Relaxed crystal structures

In7Te8I5 (P1), relaxed in r2SCAN+rVV10:
{"group": "P1", "cell": {"a": 9.749, "b": 9.785, "c": 9.817, "alpha": 107.43, "beta": 107.34, "gamma": 107.54}, "sites": [["In", "1a", 0.25, 0.25, 0.25], ["In", "1a", 0.4288, 0.6371, 0.7185], ["In", "1a", 0.7032, 0.4017, 0.6471], ["In", "1a", 0.6163, 0.7229, 0.4115], ["In", "1a", 0.5582, 0.0181, 0.1747], ["In", "1a", 0.0255, 0.1752, 0.5555], ["In", "1a", 0.1794, 0.5553, 0.019], ["Te", "1a", 0.1363, 0.4056, 0.4508], ["Te", "1a", 0.4425, 0.1235, 0.3988], ["Te", "1a", 0.4073, 0.444, 0.1299], ["Te", "1a", 0.2856, 0.7765, 0.9031], ["Te", "1a", 0.7813, 0.9016, 0.2832], ["Te", "1a", 0.9095, 0.2787, 0.7791], ["Te", "1a", 0.6348, 0.5459, 0.8833], ["Te", "1a", 0.5498, 0.8808, 0.6398], ["I", "1a", 0.8526, 0.6134, 0.5339], ["I", "1a", -0.0038, -0.0038, 0.0009], ["I", "1a", 0.0833, 0.6871, 0.2364], ["I", "1a", 0.2339, 0.0716, 0.6905], ["I", "1a", 0.6953, 0.236, 0.0818]]}

In7Te8Cl5 (P1), relaxed in r2SCAN+rVV10:
{"group": "P1", "cell": {"a": 9.21, "b": 9.677, "c": 9.391, "alpha": 107.59, "beta": 106.81, "gamma": 110.47}, "sites": [["In", "1a", 0.51, 0.505, 0.505], ["In", "1a", 0.5459, 0.0351, 0.1557], ["In", "1a", 0.0412, 0.1564, 0.5509], ["In", "1a", 0.1433, 0.5472, 0.0196], ["In", "1a", 0.8513, 0.7732, 0.0821], ["In", "1a", 0.7528, 0.0644, 0.8301], ["In", "1a", 0.0733, 0.8428, 0.7355], ["Te", "1a", 0.0184, 0.0147, -0.0014], ["Te", "1a", 0.3014, 0.7317, 0.8737], ["Te", "1a", 0.717, 0.8854, 0.2996], ["Te", "1a", 0.8687, 0.2933, 0.7062], ["Te", "1a", 0.0929, 0.7192, 0.2728], ["Te", "1a", 0.2977, 0.1105, 0.7178], ["Te", "1a", 0.7143, 0.267, 0.0738], ["Te", "1a", 0.7975, 0.5747, 0.4494], ["Cl", "1a", 0.1982, 0.3712, 0.4541], ["Cl", "1a", 0.4357, 0.1562, 0.3432], ["Cl", "1a", 0.342, 0.4594, 0.1557], ["Cl", "1a", 0.6049, 0.5314, 0.8134], ["Cl", "1a", 0.5083, 0.7943, 0.5926]]}

Y7Te8I5 (P1), relaxed in r2SCAN+rVV10:
{"group": "P1", "cell": {"a": 9.654, "b": 9.658, "c": 9.703, "alpha": 107.2, "beta": 107.53, "gamma": 107.34}, "sites": [["Y", "1a", 0.5, 0.5, 0.5], ["Y", "1a", 0.662, 0.8856, 0.9621], ["Y", "1a", 0.3503, 0.1187, 0.0389], ["Y", "1a", 0.9632, 0.6467, 0.8699], ["Y", "1a", 0.0396, 0.3411, 0.1115], ["Y", "1a", 0.4408, 0.8174, 0.2783], ["Y", "1a", 0.588, 0.1954, 0.7312], ["Te", "1a", 0.0058, -0.0016, 0.0019], ["Te", "1a", 0.3172, 0.775, 0.9318], ["Te", "1a", 0.6963, 0.2305, 0.0772], ["Te", "1a", 0.4634, 0.1543, 0.3859], ["Te", "1a", 0.5388, 0.8464, 0.6155], ["Te", "1a", 0.6204, 0.5414, 0.8458], ["Te", "1a", 0.3905, 0.4658, 0.1577], ["Te", "1a", 0.9311, 0.3132, 0.7767], ["I", "1a", 0.1561, 0.3909, 0.4603], ["I", "1a", 0.8463, 0.6158, 0.5342], ["I", "1a", 0.7761, 0.9204, 0.3038], ["I", "1a", 0.243, 0.0897, 0.7029], ["I", "1a", 0.0819, 0.6953, 0.2301]]}

Al7Te8I5 (P1), relaxed in r2SCAN+rVV10:
{"group": "P1", "cell": {"a": 9.422, "b": 9.438, "c": 9.459, "alpha": 107.52, "beta": 107.38, "gamma": 107.7}, "sites": [["Al", "1a", 0.25, 0.25, 0.25], ["Al", "1a", 0.4285, 0.6277, 0.7129], ["Al", "1a", 0.7053, 0.4079, 0.635], ["Al", "1a", 0.6125, 0.7185, 0.4125], ["Al", "1a", 0.5558, 0.0174, 0.1711], ["Al", "1a", 0.0222, 0.1718, 0.5532], ["Al", "1a", 0.1764, 0.555, 0.0184], ["Te", "1a", 0.1435, 0.3954, 0.4541], ["Te", "1a", 0.4509, 0.1366, 0.3912], ["Te", "1a", 0.3964, 0.4491, 0.1372], ["Te", "1a", 0.2999, 0.765, 0.9075], ["Te", "1a", 0.7687, 0.9075, 0.2949], ["Te", "1a", 0.9133, 0.2954, 0.7661], ["Te", "1a", 0.6293, 0.5334, 0.8614], ["Te", "1a", 0.5389, 0.8615, 0.6311], ["I", "1a", 0.8431, 0.6162, 0.5262], ["I", "1a", 0.0076, 0.0069, 0.0093], ["I", "1a", 0.0789, 0.6822, 0.2194], ["I", "1a", 0.2155, 0.0668, 0.6801], ["I", "1a", 0.6874, 0.2213, 0.078]]}

In7Te8Cl5 (P321), relaxed in r2SCAN+rVV10:
{"group": "P321", "cell": {"a": 8.76, "c": 11.733}, "sites": [["In", "6g", 0.1698, 0.3398, 0.124], ["In", "1b", 0, 0, 0.5], ["Te", "6g", 0.8017, 0.6035, 0.1248], ["Te", "2d", "1/3", "2/3", 0.2468], ["Cl", "2c", 0, 0, 0.2819], ["Cl", "3f", 0.2733, 0, 0.5]]}

Ga7Te8Cl5 (P1), relaxed in r2SCAN+rVV10:
{"group": "P1", "cell": {"a": 8.304, "b": 8.17, "c": 12.11, "alpha": 107.83, "beta": 83.16, "gamma": 120.72}, "sites": [["Ga", "1a", 0.888, 0.79, 0.522], ["Ga", "1a", 0.2699, 0.5639, 0.2293], ["Ga", "1a", 0.2859, 1.0263, 0.1272], ["Ga", "1a", 0.757, 1.023, 0.1189], ["Ga", "1a", 0.9065, 0.7292, 0.9325], ["Ga", "1a", 0.9396, 0.2439, 0.896], ["Ga", "1a", 0.4009, 0.2469, 0.9026], ["Te", "1a", 0.9263, 0.8536, 0.1699], ["Te", "1a", 0.9421, 0.402, 0.1254], ["Te", "1a", 0.4758, 0.4042, 0.1316], ["Te", "1a", 0.2365, 0.3308, 0.7826], ["Te", "1a", 0.2667, 0.8684, 0.897], ["Te", "1a", 0.701, 0.8654, 0.8893], ["Te", "1a", 0.4706, 0.9592, 0.2569], ["Te", "1a", 0.7375, 0.352, 0.809], ["Cl", "1a", 0.2156, 0.5232, 0.3998], ["Cl", "1a", 0.992, 0.7306, 0.6546], ["Cl", "1a", 0.1304, 0.9972, 0.4469], ["Cl", "1a", 0.7108, 0.9185, 0.5962], ["Cl", "1a", 0.7173, 0.5061, 0.3934]]}

Al7Te8I3Cl2 (P1), relaxed in r2SCAN+D4:
{"group": "P1", "cell": {"a": 10.235, "b": 11.005, "c": 13.317, "alpha": 83.53, "beta": 105.68, "gamma": 71.96}, "sites": [["Al", "1a", 0.904, 0.154, 0.115], ["Al", "1a", 0.5081, 0.7665, 0.0864], ["Al", "1a", 0.2798, 0.5327, 0.159], ["Al", "1a", 0.9396, 0.6892, 0.289], ["Al", "1a", 0.7039, 0.4545, 0.3553], ["Al", "1a", 0.3525, 0.6129, 0.4633], ["Al", "1a", 0.1224, 0.391, 0.5434], ["Al", "1a", -0.003, 0.7754, 0.5648], ["Al", "1a", 0.8827, 0.168, 0.6071], ["Al", "1a", 0.7757, 0.5398, 0.6506], ["Al", "1a", 0.6556, 0.9332, 0.6804], ["Al", "1a", 0.5467, 0.3207, 0.7337], ["Al", "1a", 0.4383, 0.682, 0.768], ["Al", "1a", 0.3262, 0.084, 0.8119], ["Te", "1a", 0.542, 0.52, 0.1505], ["Te", "1a", 0.1801, 0.7137, 0.2653], ["Te", "1a", 0.9632, 0.4426, 0.3411], ["Te", "1a", 0.8199, 0.8648, 0.3766], ["Te", "1a", 0.7147, 0.2235, 0.4164], ["Te", "1a", 0.5988, 0.6406, 0.4544], ["Te", "1a", 0.383, 0.3689, 0.5301], ["Te", "1a", 0.2554, 0.789, 0.57], ["Te", "1a", 0.1517, 0.146, 0.6098], ["Te", "1a", 0.0424, 0.5385, 0.6742], ["Te", "1a", 0.9248, 0.9238, 0.702], ["Te", "1a", 0.818, 0.3036, 0.7515], ["Te", "1a", 0.6988, 0.6923, 0.7803], ["Te", "1a", 0.5917, 0.0739, 0.8216], ["Te", "1a", 0.4549, 0.4591, 0.8578], ["Te", "1a", 0.3331, 0.8455, 0.8841], ["I", "1a", 0.7695, 0.7581, 0.0841], ["I", "1a", 0.409, 0.9273, 0.1868], ["I", "1a", 0.299, 0.306, 0.2285], ["I", "1a", 0.4818, 0.0052, 0.4946], ["I", "1a", 0.2361, 0.2286, 0.9271], ["I", "1a", 0.1072, 0.629, 0.9718], ["Cl", "1a", 0.9766, 0.0245, 0.0152], ["Cl", "1a", 0.8849, 0.3498, 0.0516], ["Cl", "1a", 0.6953, 0.1522, 0.1171], ["Cl", "1a", 0.0572, 0.0881, 0.2744]]}
